Relaxed point defects in ZrPd (P4/nmm)

Each is one defect in a periodic cell, named by the atoms that it adds and removes. Nearby atoms may have rearranged, and its site needn't be the most stable one. Unless it was free, the lattice is the bulk crystal's, which may come from another functional.

One interstitial H atom (HPd4Zr4), relaxed in PBEsol with the lattice free:
9
Lattice="0 -6.8518 -0.0001 -3.4259 -10.2777 -0.0001 -0.0001 -23.9812 -6.2855" pbc="T T T"
Pd -2.561 -33.554 -5.412
Pd -2.506 -30.129 -5.412
Zr -0.82 -21.528 -4.075
Zr -0.82 -18.174 -4.075
H -0.82 -16.425 -3.044
Zr -2.498 -19.851 -2.012
Zr -2.569 -16.425 -2.012
Pd -0.82 -11.258 -0.676
Pd -0.82 -7.888 -0.676
